Relaxed structures from a DFT study of these cases:
- Ti on Zn's site with added H near the interface of amorphous HfO2 on amorphous InGaZn4O7
- Ti on Zn's site near the interface of amorphous HfO2 on amorphous InGaZn4O7

They can include metastable forms and reference structures, such as a clean host or a free molecule. Learned potentials proposed many of the starting structures, and made any amorphous part.

A periodic cell (Ga11HHf40In11O157TiZn43, charge +3), relaxed in r2SCAN:
264
Lattice="11 0 0 0 11 0 0 0 26.5684" pbc="T T T"
O 4.413 8.623 0.14
O 10.979 7.114 0.552
O 2.974 6.477 0.654
In 1.508 2.496 0.866
O 6.815 8.975 0.874
O 9.738 9.492 0.871
Zn 0.183 10.775 1.034
Zn 7.339 7.098 1.076
O 6.178 5.539 1.299
Zn 5.889 1.797 1.45
Zn 2.845 8.368 1.377
O 1.332 4.462 1.499
In 8.012 10.527 1.55
O 5.164 10.978 1.538
O 1.86 9.951 1.551
Zn 4.414 5.956 1.932
O 10.878 1.554 2.016
Zn 3.33 0.033 2.205
Zn 10.183 7.92 2.161
O 7.796 1.441 2.296
Zn 5.567 9.152 2.42
O 2.622 1.832 2.523
O 5.388 3.242 2.621
O 8.914 4.116 2.595
Zn 6.94 4.342 2.64
Ga 9.312 2.355 2.71
O 8.433 7.225 2.752
O 4.298 7.801 2.812
Zn 1.459 5.133 3.267
O 3.438 5.43 3.62
O 7.04 9.941 3.567
Zn 0.974 1.816 3.744
O 0.099 6.466 3.664
In 3.718 3.196 3.765
O 10.241 9.127 3.922
In 9.073 5.652 4.061
O 3.958 10.525 4.072
Zn 8.181 8.599 4.321
Zn 5.764 0.16 4.412
Ga 3.663 7.125 4.432
O 9.937 1.868 4.466
O 1.711 3.49 4.498
O 7.126 4.83 4.579
O 2.176 8.307 4.58
Zn 10.081 10.929 4.603
Ga 0.39 7.903 4.778
O 5.006 2 5.042
O 1.202 0.242 5.139
Ga 2.675 9.998 5.2
Zn 6.345 3.317 5.383
O 8.246 7.169 5.628
O 4.902 7.242 5.816
O 10.006 4.88 5.857
Zn 9.479 2.994 6.05
Zn 1.002 4.55 6.014
Zn 6.571 6.109 6
O 8.861 10.508 6.051
O 2.182 6.003 6.4
O 5.943 10.789 6.453
O 0.023 7.922 6.589
Ga 1.098 1.21 6.727
O 7.689 2.407 6.739
Zn 4.586 1.264 6.758
O 5.367 4.497 6.789
Zn 5.241 8.935 6.824
Ga 7.618 0.504 6.939
O 3.201 9.419 6.923
O 0.316 2.832 6.994
Zn 3.95 5.721 7.083
Zn 10.019 9.524 7.197
In 9.423 6.474 7.258
O 2.793 1.053 7.46
Zn 1.889 7.567 7.578
O 0.193 0.033 7.872
O 7.613 5.494 7.988
In 6.53 3.646 8.355
O 6.207 8.271 8.391
O 5.167 2.019 8.497
Ga 2.634 10.34 8.525
O 9.184 8.357 8.601
O 10.635 5.502 8.73
O 7.789 0.244 8.756
Zn 0.356 3.677 8.789
O 3.526 6.799 8.752
O 1.565 8.858 9.057
Zn 3.263 2.256 9.221
O 2.201 3.834 9.337
Zn 5.764 0.574 9.571
Ga 0.296 0.764 9.569
In 6.705 6.441 9.597
Zn 4.521 8.252 9.643
O 4.247 10.203 9.597
O 10.331 2.277 9.848
In 7.503 9.34 9.798
O 2.11 0.67 9.926
O 5.295 4.883 10.018
In 10.67 8.75 9.99
In 3.239 5.358 10.235
Zn 8.269 1.452 10.376
O 7.303 3.155 10.381
Ga 10.197 5.775 10.447
O 8.407 6.078 10.898
O 6.16 7.988 10.922
O 10.76 10.618 10.863
O 6.886 0.069 11.072
O 4.051 2.132 11.104
O 0.362 7.115 11.098
Zn 5.55 3.385 11.371
O 8.878 8.866 11.378
In 3.544 10.954 11.536
O 3.718 7.504 11.585
H 1.094 10.072 11.576
Zn 8.335 4.232 11.656
O 10.417 4.413 11.662
Zn 10.656 2.476 11.812
Ti 1.953 7.584 12.028
O 1.863 9.627 12.043
O 2.223 5.483 12.16
Zn 9.356 10.556 12.248
O 8.983 1.516 12.33
Zn 2.723 2.413 12.469
Zn 8.303 7.39 12.516
Ga 5.234 8.061 12.64
O 4.892 9.863 12.674
O 0.955 1.803 13.017
Zn 6.528 10.89 12.984
O 5.083 4.094 13.141
Zn 0.297 5.435 13.117
O 6.573 7.034 13.435
O 3.645 0.919 13.519
O 8.166 4.116 13.558
Zn 3.43 5.062 13.705
O 1.519 7.446 13.716
O 6.517 1.7 13.839
O 9.689 6.634 13.782
Ga 8.278 2.299 13.942
O 10.262 9.979 13.861
Zn 1.02 10.94 13.948
Zn 6.463 5.088 13.991
O 7.294 9.606 14.244
O 2.861 3.245 14.266
Zn 10.704 8.165 14.457
O 4.527 8.208 14.638
Hf 4.778 2.266 14.711
O 10.872 4.315 14.672
Zn 4.103 10.279 14.655
Hf 1.075 2.761 15.041
O 2.194 9.793 15.046
O 9.395 1.55 15.196
Hf 9.249 5.329 15.434
O 3.042 5.805 15.435
Hf 8.823 10.305 15.41
Hf 6.544 7.862 15.548
O 7.261 5.898 15.618
Hf 2.608 7.782 15.57
O 1.002 0.951 15.722
O 4.784 0.731 16.03
O 5.049 3.816 15.998
O 0.663 7.665 16.121
O 8.55 8.29 16.068
O 8.233 3.754 16.206
O 7.59 0.457 16.515
O 10.416 9.879 16.547
O 1.846 3.397 16.78
O 5.361 6.63 16.976
O 5.894 9.15 16.971
Hf 1.401 10.408 17.029
Hf 3.378 4.72 17.166
O 9.794 6.015 17.215
Hf 8.771 2.065 17.257
O 2.918 8.857 17.279
Hf 6.605 4.704 17.394
Hf 10.231 8.009 17.556
Hf 5.896 0.123 17.68
O 10.234 3.501 18.082
O 2.079 0.84 18.166
O 10.248 0.984 18.231
Hf 4.529 7.962 18.235
O 7.258 2.892 18.314
O 3.002 6.33 18.314
O 4.894 4.3 18.486
Hf 0.927 2.388 18.552
O 7.639 5.792 18.73
O 0.401 9.449 18.679
O 8.785 8.698 18.88
O 7.564 0.361 18.966
O 4.815 9.921 18.978
O 5.135 1.527 19.209
O 2.329 3.893 19.18
Hf 9.513 5.107 19.225
O 0.325 6.936 19.299
Hf 9.404 10.628 19.587
O 5.668 7.451 19.845
Hf 4.2 3.268 20.1
Hf 1.836 5.723 20.123
Hf 7.217 2.012 20.335
Hf 7.689 7.765 20.317
O 8.643 3.66 20.396
Hf 1.116 8.818 20.439
O 0.639 2.051 20.524
Hf 4.378 0.014 20.561
O 2.78 7.601 20.648
O 2.424 10.364 20.567
O 10.95 4.72 20.725
O 9.014 1.16 20.825
O 8.988 6.441 20.912
O 5.907 3.452 21.102
O 10.903 10.388 21.072
O 3.352 1.719 21.175
O 3.57 5.009 21.194
O 8.386 9.546 21.26
O 6.189 0.544 21.426
Hf 10.016 2.768 21.603
Hf 4.71 7.416 21.694
Hf 1.602 0.767 21.852
O 4.717 9.482 21.896
O 10.965 8.003 22.068
O 6.729 8.032 22.17
O 1.414 5.955 22.312
Hf 10.21 5.934 22.49
O 5.764 5.915 22.639
O 7.868 2.554 22.652
Hf 6.582 10.079 22.748
Hf 9.907 9.89 22.867
O 10.852 1.183 22.953
O 1.735 3.254 22.958
Hf 6.556 4.096 22.971
O 1.647 9.727 22.987
Hf 2.955 4.683 23.15
O 10.31 3.978 23.217
O 8.283 5.512 23.419
O 3.582 7.3 23.37
Hf 1.548 7.716 23.481
O 4.637 3.503 23.635
O 8.297 10.91 23.551
O 2.401 1.002 23.774
O 8.851 8.287 23.784
Hf 7.122 7.097 24.097
O 5.733 0.597 24.218
Hf 0.546 2.489 24.512
O 10.962 6.729 24.471
O 6.045 8.898 24.508
Hf 7.772 1.528 24.658
O 10.803 9.684 24.742
Hf 4.076 1.903 24.86
Zn 9.15 4.168 24.918
O 2.459 5.697 24.858
O 7.202 3.596 24.96
Hf 1.863 10.446 24.986
O 9.556 2.107 25.114
O 5.617 6.122 25.25
O 2.168 8.432 25.294
Hf 3.934 7.17 25.466
O 2.411 2.929 25.596
Hf 9.866 8.102 25.645
O 3.673 0.044 25.774
O 10.989 4.116 25.755
O 8.213 6.988 25.899
O 0.842 0.886 26.049
Hf 5.564 10.199 26.056
Zn 5.921 4.402 26.246
O 7.287 0.402 26.304
O 5.134 2.605 26.387
Hf 1.114 5.629 26.429

A periodic cell (Ga11HHf40In11O157TiZn43, charge +3), relaxed in r2SCAN:
264
Lattice="11 0 0 0 11 0 0 0 26.5684" pbc="T T T"
O 4.39 8.622 0.165
O 10.962 7.106 0.534
O 2.965 6.476 0.67
O 9.741 9.489 0.85
In 1.518 2.476 0.862
O 6.805 8.967 0.883
Zn 0.202 10.756 1.044
Zn 7.344 7.096 1.081
O 6.187 5.534 1.305
Zn 5.923 1.78 1.414
O 1.328 4.444 1.494
Zn 2.86 8.355 1.453
In 8.016 10.516 1.543
O 5.174 10.968 1.541
O 1.854 9.93 1.623
O 10.902 1.543 2.016
Zn 4.438 5.995 1.951
Zn 10.202 7.927 2.149
Zn 3.346 0.022 2.209
O 7.832 1.43 2.293
O 2.659 1.829 2.5
Zn 5.573 9.135 2.459
O 5.454 3.198 2.623
O 8.939 4.112 2.612
Zn 6.967 4.342 2.641
Ga 9.34 2.349 2.716
O 8.457 7.231 2.746
O 4.302 7.787 2.871
Zn 1.521 5.15 3.235
O 3.496 5.408 3.631
O 0.149 6.48 3.642
O 7.075 9.944 3.566
Zn 1.015 1.811 3.723
In 3.768 3.184 3.739
O 10.281 9.141 3.908
In 9.104 5.667 4.054
O 4.013 10.544 4.071
Zn 8.209 8.602 4.328
Zn 5.813 0.191 4.391
O 9.982 1.869 4.469
O 1.761 3.486 4.461
O 7.145 4.852 4.582
Ga 3.707 7.063 4.55
O 2.238 8.305 4.596
Zn 10.131 10.934 4.607
Ga 0.447 7.926 4.743
O 1.282 0.258 5.117
O 5.048 2.014 5.057
Ga 2.741 9.992 5.196
Zn 6.376 3.341 5.396
O 8.316 7.176 5.627
O 10.094 4.905 5.823
O 5.061 7.355 5.779
Zn 1.078 4.604 5.923
Zn 9.566 3.021 6.044
Zn 6.571 6.115 5.992
O 8.941 10.503 6.082
O 2.341 6.023 6.322
O 6.015 10.797 6.437
O 0.137 7.931 6.569
Ga 1.205 1.269 6.676
O 7.763 2.433 6.703
Zn 4.667 1.269 6.778
Zn 5.335 8.967 6.799
Ga 7.686 0.537 6.905
O 0.419 2.884 6.943
O 5.404 4.487 6.862
O 3.243 9.434 6.942
In 9.549 6.498 7.22
Zn 10.175 9.55 7.196
Zn 3.749 5.258 7.392
O 2.869 1.093 7.483
Zn 2.037 7.608 7.541
O 0.321 0.082 7.816
O 7.735 5.449 7.876
In 6.633 3.596 8.359
O 5.253 1.994 8.521
O 6.319 8.375 8.53
Ga 2.622 10.393 8.525
O 9.333 8.373 8.601
O 7.782 0.353 8.726
Zn 0.637 3.822 8.691
O 10.742 5.566 8.737
O 2.599 4.054 8.848
O 3.544 6.814 8.823
O 1.614 8.886 9.067
Zn 3.329 2.286 9.205
In 6.849 6.458 9.406
Ga 0.267 0.873 9.502
Zn 5.743 0.512 9.618
Zn 4.532 8.306 9.562
O 4.209 10.213 9.619
In 7.776 9.46 9.693
O 10.669 2.541 9.824
O 2.052 0.682 9.949
O 5.398 4.945 10.055
In 10.788 8.848 10.06
Zn 8.254 1.408 10.44
O 7.361 3.144 10.388
In 3.309 5.393 10.35
Ga 10.223 5.81 10.441
O 10.139 10.788 10.416
O 8.406 6.102 10.844
O 5.837 7.528 10.991
O 4.047 2.127 11.081
O 0.43 7.127 11.087
O 6.941 10.973 11.064
H 5.544 6.634 11.243
Zn 5.574 3.373 11.35
O 8.845 8.794 11.413
In 3.396 0.013 11.58
Zn 8.336 4.276 11.677
O 10.391 4.524 11.74
Zn 10.71 2.585 11.793
O 3.523 7.197 11.96
O 2.328 4.692 12.053
Ti 1.836 7.878 12.097
O 1.737 9.664 12.124
Zn 9.345 10.559 12.22
O 9.045 1.569 12.305
Zn 2.659 2.711 12.353
O 4.852 9.784 12.441
Zn 8.203 7.369 12.564
Ga 4.992 8.049 12.887
O 0.993 1.814 12.976
Zn 6.423 10.805 12.962
O 5.116 4.036 13.142
Zn 0.279 5.503 13.196
O 3.674 0.852 13.539
O 6.446 7.035 13.497
O 8.133 4.104 13.578
Zn 3.435 5.015 13.674
O 1.345 7.227 13.692
O 6.516 1.625 13.787
O 9.554 6.633 13.846
O 10.189 9.972 13.833
Zn 0.991 10.904 13.833
Ga 8.259 2.274 13.903
Zn 6.425 5.049 14.076
O 7.223 9.579 14.267
O 2.911 3.172 14.35
Zn 10.607 8.162 14.472
Hf 4.781 2.237 14.681
O 10.863 4.287 14.685
O 4.427 8.319 14.716
Zn 3.965 10.322 14.788
Hf 1.089 2.722 15.001
O 2.061 9.696 15.026
O 9.325 1.512 15.197
O 3.058 5.798 15.372
Hf 8.758 10.322 15.397
Hf 9.226 5.275 15.456
Hf 2.48 7.728 15.629
Hf 6.525 7.862 15.602
O 0.974 0.907 15.65
O 7.248 5.898 15.657
O 5.072 3.816 15.98
O 4.727 0.749 16.075
O 0.561 7.583 16.123
O 8.476 8.311 16.122
O 8.177 3.727 16.22
O 7.519 0.447 16.518
O 10.365 9.841 16.504
O 1.782 3.392 16.781
O 5.329 6.638 16.989
O 5.828 9.149 17.003
Hf 1.317 10.417 17.017
Hf 3.348 4.684 17.108
O 9.725 6.002 17.246
Hf 8.705 2.043 17.274
O 2.83 8.867 17.288
Hf 6.564 4.707 17.411
Hf 10.148 8.005 17.567
Hf 5.843 0.122 17.702
O 2.018 0.85 18.136
O 10.165 3.484 18.109
O 10.214 0.962 18.198
O 2.921 6.318 18.197
Hf 4.46 7.963 18.243
O 7.226 2.918 18.352
Hf 0.881 2.401 18.543
O 4.834 4.295 18.468
O 0.31 9.466 18.678
O 7.58 5.813 18.77
O 8.717 8.708 18.884
O 7.541 0.393 18.957
O 4.753 9.92 18.991
O 5.098 1.525 19.221
O 2.286 3.888 19.183
Hf 9.448 5.094 19.243
O 0.302 6.966 19.306
Hf 9.372 10.627 19.588
O 5.618 7.453 19.837
Hf 4.156 3.269 20.096
Hf 1.798 5.722 20.098
Hf 7.639 7.751 20.312
Hf 7.181 2.017 20.358
O 8.594 3.674 20.441
Hf 1.078 8.811 20.416
O 0.609 2.049 20.52
O 2.383 10.365 20.539
Hf 4.338 0.013 20.573
O 2.775 7.603 20.563
O 10.921 4.724 20.713
O 8.991 1.168 20.821
O 8.966 6.453 20.913
O 5.862 3.456 21.105
O 10.872 10.388 21.071
O 3.311 1.72 21.175
O 3.538 5.027 21.172
O 8.348 9.547 21.261
O 6.158 0.534 21.428
Hf 9.999 2.767 21.603
Hf 4.669 7.418 21.688
Hf 1.567 0.754 21.842
O 4.674 9.483 21.908
O 10.935 8.017 22.062
O 6.687 8.029 22.166
O 1.388 5.981 22.289
Hf 10.184 5.937 22.485
O 5.718 5.914 22.639
O 7.815 2.536 22.657
Hf 6.545 10.075 22.757
O 10.829 1.193 22.949
Hf 9.859 9.883 22.854
O 1.712 3.295 22.974
Hf 6.527 4.1 22.971
O 1.658 9.73 22.968
Hf 2.944 4.717 23.143
O 10.277 3.983 23.212
O 8.245 5.514 23.407
O 3.535 7.284 23.357
Hf 1.507 7.731 23.483
O 4.608 3.511 23.635
O 8.262 10.906 23.558
O 2.375 1.018 23.762
O 8.809 8.288 23.782
Hf 7.085 7.092 24.097
O 5.705 0.594 24.221
Hf 0.529 2.497 24.508
O 10.926 6.726 24.453
O 6.004 8.89 24.515
Hf 7.746 1.533 24.657
O 10.798 9.654 24.704
Hf 4.057 1.907 24.854
Zn 9.126 4.172 24.919
O 2.434 5.7 24.867
O 7.181 3.603 24.96
Hf 1.849 10.452 24.964
O 9.533 2.108 25.106
O 5.582 6.125 25.254
O 2.155 8.443 25.288
Hf 3.901 7.182 25.478
O 2.389 2.925 25.596
Hf 9.843 8.094 25.635
O 3.648 0.045 25.775
O 10.965 4.119 25.75
O 8.192 6.975 25.891
O 0.825 0.869 26.042
Hf 5.538 10.194 26.072
O 7.258 0.411 26.313
Zn 5.899 4.408 26.251
O 5.113 2.607 26.382
Hf 1.102 5.615 26.436

A periodic cell (Ga11HHf40In11O157TiZn43, charge +3), relaxed in r2SCAN:
264
Lattice="11 0 0 0 11 0 0 0 26.5684" pbc="T T T"
O 4.4 8.615 0.138
O 2.958 6.475 0.641
O 10.969 7.105 0.551
In 1.503 2.493 0.842
O 6.809 8.967 0.881
O 9.74 9.484 0.871
Zn 0.194 10.763 1.037
Zn 7.336 7.093 1.072
O 6.183 5.532 1.303
Zn 5.916 1.778 1.409
Zn 2.832 8.363 1.371
O 1.328 4.458 1.476
In 8.016 10.519 1.542
O 5.164 10.965 1.547
O 1.835 9.924 1.644
Zn 4.419 5.983 1.899
O 10.877 1.556 2.006
Zn 3.335 0.017 2.203
Zn 10.177 7.913 2.151
O 7.81 1.426 2.303
Zn 5.567 9.144 2.436
O 2.638 1.822 2.483
O 5.431 3.205 2.606
O 8.905 4.114 2.65
Ga 9.316 2.352 2.719
Zn 6.936 4.354 2.664
O 8.436 7.22 2.759
O 4.279 7.803 2.808
Zn 1.494 5.156 3.22
O 3.475 5.412 3.588
O 7.059 9.942 3.575
Zn 0.989 1.797 3.702
In 3.74 3.187 3.711
O 0.113 6.461 3.684
O 10.24 9.137 3.936
In 9.057 5.664 4.097
O 3.986 10.526 4.086
Zn 8.166 8.574 4.313
Zn 5.791 0.202 4.375
O 1.726 3.476 4.437
O 9.951 1.866 4.47
Ga 3.734 7.077 4.453
O 7.091 4.883 4.611
Zn 10.082 10.932 4.629
O 2.216 8.257 4.678
Ga 0.392 7.924 4.764
O 5.029 2.023 5.029
O 1.244 0.25 5.111
Ga 2.698 9.991 5.194
Zn 6.356 3.344 5.4
O 8.289 7.189 5.655
O 5.014 7.375 5.736
Zn 0.958 4.56 5.878
O 10.005 4.894 5.881
Zn 9.508 2.99 6.057
Zn 6.521 6.134 6.07
O 8.982 10.574 6.179
O 2.313 5.87 6.291
O 5.993 10.816 6.419
O 0.147 7.93 6.612
Ga 1.186 1.258 6.669
O 7.721 2.43 6.745
Zn 5.381 8.97 6.742
Zn 4.673 1.309 6.767
O 5.366 4.483 6.85
Ga 7.652 0.527 6.974
O 0.367 2.849 6.951
O 3.107 9.424 6.976
Zn 2.148 7.58 7.197
Zn 3.626 4.992 7.331
In 9.466 6.524 7.293
Zn 10.152 9.543 7.276
O 2.87 1.143 7.444
O 0.442 0.015 7.875
O 7.628 5.537 7.978
In 6.615 3.656 8.376
O 6.262 8.325 8.379
O 5.227 2.055 8.505
Ga 2.602 10.484 8.517
Zn 0.603 3.85 8.67
O 10.708 5.581 8.747
O 9.262 8.398 8.657
O 7.693 0.29 8.79
O 2.576 4.112 8.863
O 3.237 7.074 8.933
Zn 3.321 2.341 9.222
H 2.107 8.166 9.324
O 1.56 9.008 9.291
Ga 0.283 0.908 9.524
Zn 4.587 8.362 9.537
Zn 5.722 0.592 9.619
In 6.742 6.478 9.61
O 4.191 10.281 9.607
O 10.665 2.572 9.812
In 7.531 9.381 9.838
O 2.075 0.763 9.945
O 5.303 4.967 10.01
In 10.606 8.875 10.186
O 7.341 3.183 10.4
In 3.274 5.508 10.368
Zn 8.208 1.403 10.467
Ga 10.252 5.833 10.466
O 10.158 10.869 10.469
O 8.44 6.13 10.889
O 6.049 8.008 10.897
O 6.853 0.05 11.123
O 4.044 2.199 11.073
O 0.461 7.174 11.089
Zn 5.558 3.434 11.36
O 8.848 8.883 11.481
In 3.433 0.071 11.573
Zn 8.38 4.278 11.677
O 10.434 4.537 11.739
Zn 10.719 2.599 11.789
O 3.584 7.313 11.795
O 2.333 4.775 12.111
Ti 1.891 7.955 12.08
O 1.769 9.735 12.147
O 9.031 1.623 12.314
Zn 9.371 10.65 12.281
Zn 2.683 2.748 12.397
Zn 8.288 7.381 12.583
O 4.79 9.842 12.631
Ga 5.164 8.042 12.65
O 0.996 1.853 12.983
Zn 6.438 10.851 13.016
O 5.124 4.059 13.162
Zn 0.428 5.474 13.173
O 6.532 7.026 13.418
O 3.659 0.963 13.499
O 8.173 4.135 13.575
Zn 3.473 5.03 13.741
O 1.448 7.258 13.667
O 6.536 1.669 13.834
O 9.649 6.647 13.827
O 10.24 9.99 13.85
Zn 1.048 10.934 13.83
Ga 8.275 2.313 13.939
Zn 6.464 5.086 14.018
O 7.25 9.589 14.263
O 2.908 3.211 14.387
Zn 10.675 8.172 14.466
O 4.509 8.205 14.643
Zn 4.057 10.287 14.628
Hf 4.784 2.247 14.707
O 10.899 4.308 14.675
Hf 1.093 2.727 15.023
O 2.165 9.734 14.988
O 9.37 1.538 15.198
Hf 9.256 5.298 15.417
O 3.043 5.787 15.435
Hf 8.793 10.312 15.407
Hf 6.527 7.861 15.55
O 7.265 5.908 15.624
Hf 2.588 7.757 15.552
O 1.005 0.899 15.655
O 4.761 0.703 16.029
O 5.065 3.809 16.014
O 0.645 7.673 16.113
O 8.522 8.308 16.088
O 8.205 3.744 16.205
O 7.562 0.451 16.523
O 10.388 9.876 16.533
O 1.797 3.373 16.807
O 5.353 6.614 16.982
O 5.876 9.129 16.987
Hf 1.376 10.377 16.983
Hf 3.358 4.677 17.157
O 9.78 6.005 17.204
Hf 8.741 2.062 17.257
O 2.902 8.828 17.251
Hf 6.587 4.707 17.392
Hf 10.195 8.001 17.541
Hf 5.866 0.102 17.678
O 2.033 0.807 18.134
O 10.203 3.489 18.095
O 10.215 0.973 18.225
Hf 4.503 7.94 18.23
O 7.243 2.894 18.327
O 2.975 6.294 18.3
Hf 0.902 2.365 18.54
O 4.874 4.29 18.49
O 7.63 5.803 18.742
O 0.386 9.426 18.656
O 8.771 8.687 18.888
O 7.535 0.347 18.972
O 4.776 9.903 18.974
O 5.112 1.512 19.207
O 2.312 3.863 19.194
Hf 9.501 5.102 19.222
O 0.3 6.91 19.299
Hf 9.378 10.62 19.579
O 5.646 7.434 19.841
Hf 4.183 3.253 20.097
Hf 1.822 5.704 20.11
Hf 7.199 2.002 20.334
Hf 7.668 7.738 20.305
O 8.622 3.656 20.41
Hf 1.094 8.801 20.417
O 0.619 2.03 20.519
O 2.763 7.585 20.63
O 2.403 10.348 20.557
Hf 4.359 10.997 20.559
O 10.932 4.704 20.73
O 8.995 1.149 20.826
O 8.974 6.429 20.92
O 5.89 3.437 21.105
O 10.88 10.367 21.058
O 3.333 1.701 21.171
O 3.558 5.002 21.194
O 8.357 9.535 21.264
O 6.169 0.531 21.428
Hf 10.003 2.757 21.594
Hf 4.692 7.394 21.687
Hf 1.583 0.751 21.839
O 4.704 9.463 21.889
O 10.951 7.987 22.065
O 6.712 8.007 22.165
O 1.401 5.943 22.31
Hf 10.198 5.917 22.482
O 5.743 5.899 22.65
O 7.847 2.533 22.662
Hf 6.573 10.056 22.733
O 1.71 3.236 22.938
Hf 9.888 9.874 22.855
O 10.836 1.16 22.952
Hf 6.538 4.08 22.97
O 1.632 9.714 22.976
Hf 2.935 4.66 23.141
O 10.293 3.959 23.218
O 8.268 5.494 23.423
O 3.567 7.308 23.365
Hf 1.534 7.706 23.471
O 4.619 3.485 23.628
O 8.279 10.886 23.559
O 2.395 0.99 23.76
O 8.841 8.265 23.778
Hf 7.109 7.081 24.092
O 5.716 0.584 24.225
Hf 0.526 2.477 24.498
O 10.956 6.713 24.477
O 6.035 8.886 24.508
Hf 7.759 1.516 24.648
O 10.788 9.671 24.731
O 2.454 5.69 24.846
Hf 4.065 1.886 24.85
Zn 9.131 4.155 24.914
O 7.183 3.581 24.964
Hf 1.847 10.436 24.962
O 9.541 2.091 25.116
O 5.604 6.115 25.259
O 2.149 8.427 25.291
Hf 3.923 7.167 25.453
O 2.39 2.923 25.568
Hf 9.858 8.09 25.636
O 3.652 0.029 25.779
O 10.973 4.104 25.752
O 8.204 6.98 25.899
O 0.837 0.866 26.047
Hf 5.55 10.188 26.053
Zn 5.905 4.392 26.248
O 7.26 0.411 26.317
O 5.102 2.603 26.385
Hf 1.099 5.625 26.403
